Relaxed surfaces of YZrBiO5 (R3m)

Miller indices refer to the conventional cell with roughly a = 3.7 Å, c = 26.5 Å. A slab's termination, or an adsorbate's site, needn't be the most stable one. Unless it was free, the lattice is the bulk crystal's, which may come from another functional.

A (10-11) slab (8 Bi, 40 O, 8 Y and 8 Zr atoms), relaxed in r2SCAN+rVV10 with the first 24 atoms held:
64
Lattice="7.3702 0 0 -1.8425 9.0904 0 0 0 27.9778" pbc="T T F"
Zr 1.843 6.431 11.748
Zr 5.528 6.431 11.748
O 1.843 2.825 12.173
O 5.528 2.825 12.173
Y 1.843 0.357 12.464
Y 5.528 0.357 12.464
O 0 6.989 12.753
O 3.685 6.989 12.753
Bi 0 3.533 13.161
Bi 3.685 3.533 13.161
O 0 1.366 13.416
O 3.685 1.366 13.416
O 1.843 5.593 13.989
O 5.528 5.593 13.989
O 0 8.77 14.686
O 3.685 8.77 14.686
Zr 0 6.805 14.917
Zr 3.685 6.805 14.917
O 0 3.198 15.342
O 3.685 3.198 15.342
Y 0 0.73 15.633
Y 3.685 0.73 15.633
O 1.843 7.363 15.923
O 5.528 7.363 15.923
O 1.849 5.147 7.81
O 5.529 5.429 8.199
O -0.086 7.895 8.371
O 3.772 7.899 8.36
Zr 0.118 5.962 8.622
Zr 3.571 5.964 8.619
O 0.02 2.274 8.72
O 3.678 2.222 8.756
Y -0.006 0.048 9.148
Y 1.854 8.952 9.344
Bi 1.867 2.929 9.691
Bi 5.511 2.982 9.74
O 1.85 6.674 9.759
O 1.847 0.886 10.213
O 5.528 0.891 10.21
O 3.987 5.445 10.606
O -0.296 5.461 10.606
O 5.528 8.308 11.245
O 1.842 8.42 11.549
Bi 1.788 3.853 16.407
O 5.515 1.552 16.606
O 1.779 1.721 16.728
Bi 5.32 3.824 16.773
O 3.852 5.651 16.75
O 0.026 5.921 16.865
O 3.534 0.038 17.92
O 5.486 9.055 17.897
Zr 1.609 7.035 17.98
Zr 5.477 6.958 17.951
O 3.986 2.903 18.359
Y 5.469 0.794 18.592
Y 1.708 0.929 18.785
O 3.573 7.45 18.78
O 1.653 4.986 19.001
O 5.719 5.11 19.021
O -0.076 7.557 19.003
O -0.379 2.403 19.119
Bi 3.379 4.043 19.967
Bi -0.079 4.185 20.077
O 2.152 2.444 20.387

A (11-20) slab (6 Bi, 30 O, 6 Y and 6 Zr atoms), relaxed in r2SCAN+rVV10 with the first 16 atoms held:
48
Lattice="6.3828 0 0 2.1276 9.0279 0 0 0 24.5127" pbc="T T F"
O 2.128 0.874 11.335
O 6.383 2.468 11.335
Bi 2.128 3.056 11.335
O 4.255 5.005 11.335
Zr 6.383 6.1 11.335
O 2.128 6.536 11.335
O 6.383 8.079 11.335
Y 2.128 9.011 11.335
O 5.319 0.874 13.178
O 3.191 2.468 13.178
Bi 5.319 3.056 13.178
O 7.447 5.005 13.178
Zr 3.191 6.1 13.178
O 5.319 6.536 13.178
O 3.191 8.079 13.178
Y 5.319 9.011 13.178
Bi 2.262 2.755 7.195
O 1.586 0.824 7.404
O 6.773 3.662 7.416
O 6.324 7.698 7.394
Y 2.01 8.473 7.765
Zr 6.389 5.802 8.051
O 2.044 6.215 8.062
O 4.459 4.834 8.224
O 5.288 0.677 9.235
O 2.976 2.478 9.178
Bi 5.422 3.033 9.252
Y 3.135 0.004 9.393
O 3.233 8.064 9.51
Zr 3.384 6.032 9.633
O 5.359 6.734 9.594
O 6.969 4.771 9.858
O 3.777 4.771 14.655
Zr 6.575 6.032 14.88
O 2.168 6.734 14.919
O 6.425 8.064 15.003
Y 6.327 0.004 15.12
O 2.097 0.677 15.278
O 6.167 2.478 15.334
Bi 2.231 3.033 15.26
O 1.268 4.834 16.289
Zr 3.197 5.802 16.461
O 5.236 6.215 16.45
Y 5.202 8.473 16.748
O 4.777 0.824 17.109
O 3.582 3.662 17.096
O 3.133 7.698 17.118
Bi 5.454 2.755 17.317

A (10-11) slab (4 Bi, 20 O, 4 Y and 4 Zr atoms), relaxed in r2SCAN+rVV10 with the first 13 atoms held:
32
Lattice="3.6851 0 0 -1.8425 9.0904 0 0 0 27.4047" pbc="T T F"
O 1.843 8.397 11.516
Zr 1.843 6.431 11.748
O 1.843 2.825 12.173
Y 1.843 0.357 12.464
O 0 6.989 12.753
Bi 0 3.533 13.161
O 0 1.366 13.416
O 1.843 5.593 13.989
O 0 8.77 14.686
Zr 0 6.805 14.917
O 0 3.198 15.342
Y 0 0.73 15.633
O 1.843 7.363 15.923
O 1.842 4.739 8.23
O 0 7.698 8.252
O 0 2.089 8.643
Zr 0 5.837 8.86
Y 1.842 8.833 9.238
Bi 1.842 2.828 9.548
O 1.843 6.647 9.765
O 1.842 0.724 10.174
O 0 5.21 10.902
Bi 1.843 3.925 16.339
O 1.843 1.731 16.778
O 0 5.801 16.856
Zr 1.843 6.963 17.918
O 1.843 9.035 17.899
Y 1.843 0.809 18.73
O 1.843 4.819 18.946
O 0 7.445 18.928
O 0 2.217 19.491
Bi 0 4.234 19.991

A (10-14) slab (4 Bi, 20 O, 4 Y and 4 Zr atoms), relaxed in r2SCAN+rVV10 with the first 14 atoms held:
32
Lattice="3.6851 0 0 0 9.9805 0 0 0 26.0751" pbc="T T F"
O 0 0.049 11.032
Bi 0 4.578 11.249
O 1.843 6.795 11.38
Y 1.843 1.345 11.596
Zr 0 8.239 11.875
O 0 2.605 12.179
O 1.843 9.087 12.652
O 0 4.954 13.424
O 1.843 1.409 13.918
Bi 1.843 5.939 14.135
O 0 8.156 14.267
Y 0 2.706 14.483
Zr 1.843 9.6 14.762
O 1.843 3.966 15.065
O 0 1.803 7.477
Bi 1.843 2.809 8.119
O 1.843 8.43 8.106
Y 0 9.765 8.734
O 0 5.645 8.801
Zr 1.843 6.79 9.175
O 1.843 1.067 9.31
O 0 7.831 9.913
O 1.843 3.598 10.378
O 0 0.544 15.481
O 1.843 6.379 16.449
O 0 2.791 16.771
O 1.843 9.365 16.958
Y 1.843 3.937 17.352
Bi 0 7.135 17.369
Zr 0 0.914 17.45
O 0 5.181 18.111
O 1.843 1.648 18.262

A (10-17) slab (5 Bi, 25 O, 5 Y and 5 Zr atoms), relaxed in r2SCAN+rVV10 with the first 15 atoms held:
40
Lattice="3.6851 0 0 -1.8425 11.7028 0 0 0 28.304" pbc="T T F"
O 0 3.382 11.947
O 0 5.966 12.574
O 0 9.276 12.601
Zr 1.843 10.798 12.725
Bi 1.843 7.096 13.021
O 1.843 0.108 13.268
O 1.843 2.652 13.928
Y 0 4.048 14.155
O 1.843 5.413 14.409
O 1.843 7.996 15.036
O 1.843 11.307 15.063
Zr 1.843 1.126 15.187
Bi 0 9.126 15.483
O 0 2.139 15.73
O 0 4.683 16.39
O 0 1.321 7.518
Bi 1.843 2.421 7.923
O 0 10.011 9.023
Y 1.843 11.426 9.312
O 1.843 1.105 9.507
O 1.843 3.824 9.832
O 1.843 7.432 10.356
Bi 0 4.948 10.529
Zr 0 8.725 10.507
O 1.843 9.868 10.902
O 0 0.643 11.442
Y 1.843 1.955 11.746
Y 1.843 6.024 16.603
O 0 7.53 16.935
O 1.843 1.562 17.422
O 0 10.3 17.468
Zr 0 3.035 17.655
O 1.843 4.12 18.012
Bi 1.843 11.07 18.385
O 1.843 6.583 18.784
Y 0 7.795 19.193
O 1.843 9.277 19.433
O 0 3.489 19.7
Zr 1.843 4.88 19.875
O 0 5.911 20.521
